Relaxed structures from a DFT study of Rh(C2H5)(PF3)2 adsorbed on Rh(111)

They can include metastable forms and reference structures, such as a clean host or a free molecule. Learned potentials proposed many of the starting structures, and made any amorphous part.

A slab (C2F6H5P2Rh101), relaxed in rev-vdW-DF2 with the first 50 atoms held:
116
Lattice="13.4753 0 0 -6.7377 11.67 0 0 0 25" pbc="T T F"
Rh 0 1.556 6
Rh 2.695 1.556 6
Rh 5.39 1.556 6
Rh 8.085 1.556 6
Rh 10.78 1.556 6
Rh -1.347 3.89 6
Rh 1.348 3.89 6
Rh 4.043 3.89 6
Rh 6.738 3.89 6
Rh 9.433 3.89 6
Rh -2.695 6.224 6
Rh 0 6.224 6
Rh 2.695 6.224 6
Rh 5.39 6.224 6
Rh 8.085 6.224 6
Rh -4.043 8.558 6
Rh -1.347 8.558 6
Rh 1.348 8.558 6
Rh 4.043 8.558 6
Rh 6.738 8.558 6
Rh -5.39 10.892 6
Rh -2.695 10.892 6
Rh 0 10.892 6
Rh 2.695 10.892 6
Rh 5.39 10.892 6
Rh 1.348 0.778 8.2
Rh 4.043 0.778 8.2
Rh 6.738 0.778 8.2
Rh 9.433 0.778 8.2
Rh 12.128 0.778 8.2
Rh 0 3.112 8.2
Rh 2.695 3.112 8.2
Rh 5.39 3.112 8.2
Rh 8.085 3.112 8.2
Rh 10.78 3.112 8.2
Rh -1.347 5.446 8.2
Rh 1.348 5.446 8.2
Rh 4.043 5.446 8.2
Rh 6.738 5.446 8.2
Rh 9.433 5.446 8.2
Rh -2.695 7.78 8.2
Rh 0 7.78 8.2
Rh 2.695 7.78 8.2
Rh 5.39 7.78 8.2
Rh 8.085 7.78 8.2
Rh -4.043 10.114 8.2
Rh -1.347 10.114 8.2
Rh 1.348 10.114 8.2
Rh 4.043 10.114 8.2
Rh 6.738 10.114 8.2
Rh 9.438 2.346 10.343
Rh -0.001 0 10.36
Rh 2.696 0.002 10.357
Rh 5.394 0.007 10.366
Rh 8.082 0.013 10.368
Rh 10.778 0.003 10.357
Rh -1.347 2.335 10.359
Rh 1.348 2.335 10.357
Rh 4.052 2.339 10.367
Rh 6.741 2.345 10.383
Rh 0.001 4.669 10.358
Rh 2.705 4.664 10.362
Rh 5.41 4.658 10.389
Rh 8.076 4.659 10.379
Rh 10.776 4.667 10.363
Rh -1.348 7.003 10.358
Rh 1.349 7.003 10.359
Rh 4.047 6.995 10.362
Rh 6.737 6.997 10.36
Rh 9.426 6.995 10.364
Rh -2.695 9.337 10.358
Rh 0.001 9.348 10.368
Rh 2.694 9.339 10.361
Rh 5.389 9.334 10.358
Rh 8.085 9.334 10.357
Rh 5.332 1.53 12.525
Rh 8.135 1.537 12.542
Rh 0 1.553 12.529
Rh 2.68 1.552 12.524
Rh 10.783 1.55 12.527
Rh -1.34 3.889 12.53
Rh 1.343 3.89 12.528
Rh 4.022 3.892 12.532
Rh 9.463 3.883 12.528
Rh -2.682 6.227 12.529
Rh 0.003 6.223 12.529
Rh 2.692 6.226 12.529
Rh 5.383 6.235 12.531
Rh 8.097 6.241 12.527
Rh -4.039 8.558 12.527
Rh -1.347 8.554 12.531
Rh 1.352 8.555 12.53
Rh 4.045 8.554 12.53
Rh 6.739 8.563 12.527
Rh -5.393 10.889 12.527
Rh -2.704 10.874 12.528
Rh 2.708 10.882 12.53
Rh 5.395 10.89 12.526
Rh 0.007 10.89 12.556
Rh 6.755 3.886 12.809
Rh 6.56 1.716 14.691
P 7.04 4.261 14.939
H 0.519 10.865 14.89
F 7.646 5.756 15.126
H 9.195 0.733 15.471
F 3.633 2.702 15.742
C 0.419 11.645 15.675
F 3.936 0.349 15.915
P 4.807 1.667 15.929
F 8.152 3.641 15.914
F 5.871 4.528 15.981
C 8.497 0.382 16.249
H -0.278 11.266 16.433
H 2.231 11.174 16.73
H 8.407 1.162 17.02
F 4.963 1.789 17.499

A slab (C2F6H5P2Rh101), relaxed in rev-vdW-DF2 with the first 50 atoms held:
116
Lattice="13.4753 0 0 -6.7377 11.67 0 0 0 25" pbc="T T F"
Rh 0 1.556 6
Rh 2.695 1.556 6
Rh 5.39 1.556 6
Rh 8.085 1.556 6
Rh 10.78 1.556 6
Rh -1.347 3.89 6
Rh 1.348 3.89 6
Rh 4.043 3.89 6
Rh 6.738 3.89 6
Rh 9.433 3.89 6
Rh -2.695 6.224 6
Rh 0 6.224 6
Rh 2.695 6.224 6
Rh 5.39 6.224 6
Rh 8.085 6.224 6
Rh -4.043 8.558 6
Rh -1.347 8.558 6
Rh 1.348 8.558 6
Rh 4.043 8.558 6
Rh 6.738 8.558 6
Rh -5.39 10.892 6
Rh -2.695 10.892 6
Rh 0 10.892 6
Rh 2.695 10.892 6
Rh 5.39 10.892 6
Rh 1.348 0.778 8.2
Rh 4.043 0.778 8.2
Rh 6.738 0.778 8.2
Rh 9.433 0.778 8.2
Rh 12.128 0.778 8.2
Rh 0 3.112 8.2
Rh 2.695 3.112 8.2
Rh 5.39 3.112 8.2
Rh 8.085 3.112 8.2
Rh 10.78 3.112 8.2
Rh -1.347 5.446 8.2
Rh 1.348 5.446 8.2
Rh 4.043 5.446 8.2
Rh 6.738 5.446 8.2
Rh 9.433 5.446 8.2
Rh -2.695 7.78 8.2
Rh 0 7.78 8.2
Rh 2.695 7.78 8.2
Rh 5.39 7.78 8.2
Rh 8.085 7.78 8.2
Rh -4.043 10.114 8.2
Rh -1.347 10.114 8.2
Rh 1.348 10.114 8.2
Rh 4.043 10.114 8.2
Rh 6.738 10.114 8.2
Rh 2.689 0.004 10.346
Rh 0.001 0.002 10.361
Rh 10.776 0 10.361
Rh -1.347 2.335 10.356
Rh 1.349 2.334 10.361
Rh 4.046 2.329 10.361
Rh 6.738 2.329 10.362
Rh 9.428 2.33 10.362
Rh -2.693 4.674 10.354
Rh 0.001 4.674 10.357
Rh 2.695 4.67 10.36
Rh 5.39 4.668 10.358
Rh 8.086 4.669 10.357
Rh -4.042 7.009 10.36
Rh -1.347 7.014 10.369
Rh 1.345 7.013 10.363
Rh 4.042 7.004 10.358
Rh 6.738 7.004 10.36
Rh -5.387 9.337 10.361
Rh -2.694 9.345 10.36
Rh 2.691 9.337 10.36
Rh 5.391 9.338 10.358
Rh -0.006 9.352 10.395
Rh -1.34 11.663 10.389
Rh 1.337 11.663 10.379
Rh 0.003 1.558 12.53
Rh 2.699 1.552 12.526
Rh 5.383 1.587 12.537
Rh 8.104 1.585 12.525
Rh 10.795 1.56 12.525
Rh -1.343 3.887 12.527
Rh 1.352 3.889 12.531
Rh 4.043 3.895 12.527
Rh 6.742 3.904 12.529
Rh 9.441 3.898 12.525
Rh -2.69 6.216 12.525
Rh 0.008 6.213 12.524
Rh 2.701 6.22 12.53
Rh 5.394 6.226 12.527
Rh 8.089 6.223 12.528
Rh -1.351 8.519 12.535
Rh 1.373 8.549 12.536
Rh -4.048 8.558 12.544
Rh 4.053 8.555 12.529
Rh 6.741 8.558 12.527
Rh -5.383 10.894 12.526
Rh 2.723 10.885 12.526
Rh 5.399 10.892 12.53
Rh -2.705 10.913 12.556
Rh 0.017 10.916 12.789
Rh -1.672 9.711 14.721
P 0.228 11.361 14.928
F 7.933 0.992 15.08
H -4.537 7.974 15.167
H -4.029 10.48 15.188
F -1.568 6.691 15.838
F 0.599 7.662 15.805
C -3.457 9.756 15.794
F 5.891 0.336 15.935
P -0.903 8.121 15.949
F 1.1 10.511 15.947
C -4.266 8.518 16.09
H 8.259 8.804 16.577
H -3.074 10.25 16.706
H -3.751 7.813 16.759
F -0.945 8.247 17.527

A slab (C2F6H5P2Rh101), relaxed in rev-vdW-DF2 with the first 50 atoms held:
116
Lattice="13.4753 0 0 -6.7377 11.67 0 0 0 25" pbc="T T F"
Rh 0 1.556 6
Rh 2.695 1.556 6
Rh 5.39 1.556 6
Rh 8.085 1.556 6
Rh 10.78 1.556 6
Rh -1.347 3.89 6
Rh 1.348 3.89 6
Rh 4.043 3.89 6
Rh 6.738 3.89 6
Rh 9.433 3.89 6
Rh -2.695 6.224 6
Rh 0 6.224 6
Rh 2.695 6.224 6
Rh 5.39 6.224 6
Rh 8.085 6.224 6
Rh -4.043 8.558 6
Rh -1.347 8.558 6
Rh 1.348 8.558 6
Rh 4.043 8.558 6
Rh 6.738 8.558 6
Rh -5.39 10.892 6
Rh -2.695 10.892 6
Rh 0 10.892 6
Rh 2.695 10.892 6
Rh 5.39 10.892 6
Rh 1.348 0.778 8.2
Rh 4.043 0.778 8.2
Rh 6.738 0.778 8.2
Rh 9.433 0.778 8.2
Rh 12.128 0.778 8.2
Rh 0 3.112 8.2
Rh 2.695 3.112 8.2
Rh 5.39 3.112 8.2
Rh 8.085 3.112 8.2
Rh 10.78 3.112 8.2
Rh -1.347 5.446 8.2
Rh 1.348 5.446 8.2
Rh 4.043 5.446 8.2
Rh 6.738 5.446 8.2
Rh 9.433 5.446 8.2
Rh -2.695 7.78 8.2
Rh 0 7.78 8.2
Rh 2.695 7.78 8.2
Rh 5.39 7.78 8.2
Rh 8.085 7.78 8.2
Rh -4.043 10.114 8.2
Rh -1.347 10.114 8.2
Rh 1.348 10.114 8.2
Rh 4.043 10.114 8.2
Rh 6.738 10.114 8.2
Rh 1.356 2.338 10.348
Rh 5.389 0.001 10.361
Rh 8.088 0 10.363
Rh 10.785 0.005 10.377
Rh 13.469 0.006 10.37
Rh 4.04 2.332 10.364
Rh 6.74 2.334 10.363
Rh 9.432 2.333 10.359
Rh 12.125 2.331 10.37
Rh -2.695 4.666 10.363
Rh 0 4.666 10.359
Rh 2.694 4.666 10.361
Rh 5.39 4.668 10.36
Rh 8.086 4.665 10.363
Rh -4.044 7.002 10.361
Rh -1.349 7.002 10.36
Rh 1.348 7.002 10.359
Rh 4.044 7.004 10.36
Rh 6.738 7.004 10.362
Rh -5.392 9.341 10.364
Rh -2.697 9.337 10.361
Rh -0.001 9.337 10.36
Rh 2.697 9.339 10.363
Rh 5.392 9.328 10.351
Rh -4.05 11.668 10.366
Rh 0.008 1.582 12.549
Rh 2.694 1.557 12.536
Rh 5.395 1.554 12.533
Rh 8.089 1.555 12.53
Rh -1.347 3.902 12.534
Rh 1.352 3.891 12.526
Rh 4.047 3.891 12.532
Rh 6.738 3.889 12.531
Rh 9.436 3.885 12.532
Rh -2.694 6.226 12.531
Rh 0.004 6.227 12.529
Rh 2.697 6.223 12.53
Rh 5.392 6.219 12.531
Rh 8.089 6.22 12.532
Rh -4.042 8.556 12.532
Rh -1.347 8.557 12.53
Rh 1.347 8.553 12.53
Rh 4.045 8.552 12.527
Rh 6.74 8.553 12.529
Rh -5.391 10.889 12.547
Rh -2.693 10.891 12.53
Rh -0.002 10.89 12.531
Rh 2.685 10.887 12.538
Rh 10.786 1.557 12.576
Rh 5.381 10.867 12.558
Rh 12.45 0.582 14.707
H 2.092 1.338 14.917
H -5.791 10.763 15.432
F 2.93 10.743 15.602
F -0.556 3.74 15.681
F 4.814 9.273 15.808
P 4.495 10.821 15.819
C 0.659 0.035 15.93
C 1.783 1.042 15.94
P -1.321 2.373 15.911
F 10.689 2.951 15.985
H 2.674 0.596 16.423
H 1.537 1.961 16.492
H -6.423 11.486 16.95
F 4.462 10.993 17.394
F -1.061 2.268 17.47

A slab (C2F6H5P2Rh101), relaxed in rev-vdW-DF2 with the first 50 atoms held:
116
Lattice="13.4753 0 0 -6.7377 11.67 0 0 0 25" pbc="T T F"
Rh 0 1.556 6
Rh 2.695 1.556 6
Rh 5.39 1.556 6
Rh 8.085 1.556 6
Rh 10.78 1.556 6
Rh -1.347 3.89 6
Rh 1.348 3.89 6
Rh 4.043 3.89 6
Rh 6.738 3.89 6
Rh 9.433 3.89 6
Rh -2.695 6.224 6
Rh 0 6.224 6
Rh 2.695 6.224 6
Rh 5.39 6.224 6
Rh 8.085 6.224 6
Rh -4.043 8.558 6
Rh -1.347 8.558 6
Rh 1.348 8.558 6
Rh 4.043 8.558 6
Rh 6.738 8.558 6
Rh -5.39 10.892 6
Rh -2.695 10.892 6
Rh 0 10.892 6
Rh 2.695 10.892 6
Rh 5.39 10.892 6
Rh 1.348 0.778 8.2
Rh 4.043 0.778 8.2
Rh 6.738 0.778 8.2
Rh 9.433 0.778 8.2
Rh 12.128 0.778 8.2
Rh 0 3.112 8.2
Rh 2.695 3.112 8.2
Rh 5.39 3.112 8.2
Rh 8.085 3.112 8.2
Rh 10.78 3.112 8.2
Rh -1.347 5.446 8.2
Rh 1.348 5.446 8.2
Rh 4.043 5.446 8.2
Rh 6.738 5.446 8.2
Rh 9.433 5.446 8.2
Rh -2.695 7.78 8.2
Rh 0 7.78 8.2
Rh 2.695 7.78 8.2
Rh 5.39 7.78 8.2
Rh 8.085 7.78 8.2
Rh -4.043 10.114 8.2
Rh -1.347 10.114 8.2
Rh 1.348 10.114 8.2
Rh 4.043 10.114 8.2
Rh 6.738 10.114 8.2
Rh 0.004 0.014 10.37
Rh 2.69 0.017 10.388
Rh 5.386 0.005 10.36
Rh 8.085 0.002 10.355
Rh 10.785 0.003 10.359
Rh -1.326 2.326 10.391
Rh 1.354 2.322 10.41
Rh 4.032 2.331 10.377
Rh 6.733 2.336 10.355
Rh 9.44 2.335 10.36
Rh -2.688 4.666 10.363
Rh 0.006 4.66 10.358
Rh 2.691 4.66 10.358
Rh 5.386 4.667 10.355
Rh 8.085 4.672 10.351
Rh -4.044 7.011 10.357
Rh -1.349 7.004 10.358
Rh 1.347 7.001 10.356
Rh 4.043 7.003 10.355
Rh 6.738 7.009 10.354
Rh -2.697 9.348 10.361
Rh -0.001 9.337 10.358
Rh 2.695 9.338 10.358
Rh 5.391 9.346 10.357
Rh -5.39 9.352 10.367
Rh 5.422 1.552 12.515
Rh 8.083 1.559 12.523
Rh 10.744 1.557 12.523
Rh -1.361 3.926 12.521
Rh 1.354 3.928 12.531
Rh 4.051 3.924 12.522
Rh 6.746 3.9 12.52
Rh 9.422 3.9 12.523
Rh -2.702 6.236 12.528
Rh -0.001 6.236 12.524
Rh 2.698 6.235 12.528
Rh 5.394 6.228 12.526
Rh 8.085 6.225 12.525
Rh 6.735 8.547 12.521
Rh -4.046 8.559 12.528
Rh -1.345 8.556 12.528
Rh 1.349 8.559 12.525
Rh 4.04 8.553 12.526
Rh -5.397 10.862 12.511
Rh -2.672 10.874 12.538
Rh 0.007 10.886 12.527
Rh 2.688 10.887 12.525
Rh 5.369 10.873 12.536
Rh -0.068 1.573 12.724
Rh 2.746 1.576 12.789
Rh 1.136 0.29 14.743
P 3.217 1.741 14.925
P -0.467 1.824 15.025
F 4.681 2.381 15.148
H 5.153 9.913 15.131
F 11.462 1.484 15.247
F -0.539 3.426 15.155
H 7.66 9.568 15.454
F 2.516 2.776 15.903
C 7.121 10.433 15.883
F 3.537 0.545 15.959
C 5.655 10.152 16.087
F -0.142 1.719 16.625
H 5.124 10.991 16.555
H 5.527 9.268 16.739
H -5.845 10.78 16.808

A slab (C2F6H5P2Rh101), relaxed in rev-vdW-DF2 with the first 50 atoms held:
116
Lattice="13.4753 0 0 -6.7377 11.67 0 0 0 25" pbc="T T F"
Rh 0 1.556 6
Rh 2.695 1.556 6
Rh 5.39 1.556 6
Rh 8.085 1.556 6
Rh 10.78 1.556 6
Rh -1.347 3.89 6
Rh 1.348 3.89 6
Rh 4.043 3.89 6
Rh 6.738 3.89 6
Rh 9.433 3.89 6
Rh -2.695 6.224 6
Rh 0 6.224 6
Rh 2.695 6.224 6
Rh 5.39 6.224 6
Rh 8.085 6.224 6
Rh -4.043 8.558 6
Rh -1.347 8.558 6
Rh 1.348 8.558 6
Rh 4.043 8.558 6
Rh 6.738 8.558 6
Rh -5.39 10.892 6
Rh -2.695 10.892 6
Rh 0 10.892 6
Rh 2.695 10.892 6
Rh 5.39 10.892 6
Rh 1.348 0.778 8.2
Rh 4.043 0.778 8.2
Rh 6.738 0.778 8.2
Rh 9.433 0.778 8.2
Rh 12.128 0.778 8.2
Rh 0 3.112 8.2
Rh 2.695 3.112 8.2
Rh 5.39 3.112 8.2
Rh 8.085 3.112 8.2
Rh 10.78 3.112 8.2
Rh -1.347 5.446 8.2
Rh 1.348 5.446 8.2
Rh 4.043 5.446 8.2
Rh 6.738 5.446 8.2
Rh 9.433 5.446 8.2
Rh -2.695 7.78 8.2
Rh 0 7.78 8.2
Rh 2.695 7.78 8.2
Rh 5.39 7.78 8.2
Rh 8.085 7.78 8.2
Rh -4.043 10.114 8.2
Rh -1.347 10.114 8.2
Rh 1.348 10.114 8.2
Rh 4.043 10.114 8.2
Rh 6.738 10.114 8.2
Rh 9.441 2.346 10.342
Rh -0.001 0 10.36
Rh 2.697 0.001 10.359
Rh 5.394 0.006 10.363
Rh 8.081 0.012 10.368
Rh 10.779 0.002 10.357
Rh -1.348 2.334 10.359
Rh 1.35 2.334 10.358
Rh 4.049 2.339 10.363
Rh 6.737 2.355 10.403
Rh 0.001 4.668 10.359
Rh 2.704 4.664 10.365
Rh 5.404 4.66 10.381
Rh 8.075 4.661 10.377
Rh 10.775 4.666 10.364
Rh -1.347 7.003 10.359
Rh 1.349 7.002 10.359
Rh 4.046 6.994 10.363
Rh 6.736 6.997 10.356
Rh 9.428 6.995 10.36
Rh -2.695 9.337 10.359
Rh 0.001 9.345 10.368
Rh 2.695 9.337 10.361
Rh 5.389 9.333 10.358
Rh 8.085 9.333 10.356
Rh 8.13 1.535 12.537
Rh 10.781 1.55 12.527
Rh 0.001 1.552 12.528
Rh 2.687 1.552 12.525
Rh -1.341 3.888 12.53
Rh 1.343 3.889 12.529
Rh 4.028 3.881 12.533
Rh 9.452 3.878 12.53
Rh -2.685 6.224 12.53
Rh 0.002 6.221 12.531
Rh 2.691 6.224 12.53
Rh 5.38 6.233 12.527
Rh 8.101 6.235 12.523
Rh -4.043 8.55 12.527
Rh -1.346 8.553 12.53
Rh 1.35 8.555 12.529
Rh 4.045 8.552 12.529
Rh 6.74 8.56 12.526
Rh -5.395 10.887 12.527
Rh -2.71 10.868 12.532
Rh 2.708 10.878 12.53
Rh 5.394 10.889 12.527
Rh 5.341 1.523 12.551
Rh -0.003 10.89 12.557
Rh 6.745 3.881 12.835
Rh 6.69 1.084 14.66
P 6.864 4.448 14.896
H 0.974 10.337 15.083
F 7.034 5.968 15.33
F 3.694 2.068 15.682
P 4.867 1.023 15.822
H 8.255 1.473 15.772
F 8.048 3.902 15.805
C 0.62 11.125 15.759
F -2.748 11.375 15.775
H 9.408 0.165 15.925
F 5.671 4.14 15.892
C 8.388 0.423 16.244
H -0.066 10.724 16.511
H 8.331 0.632 17.32
F 5.012 1.09 17.405
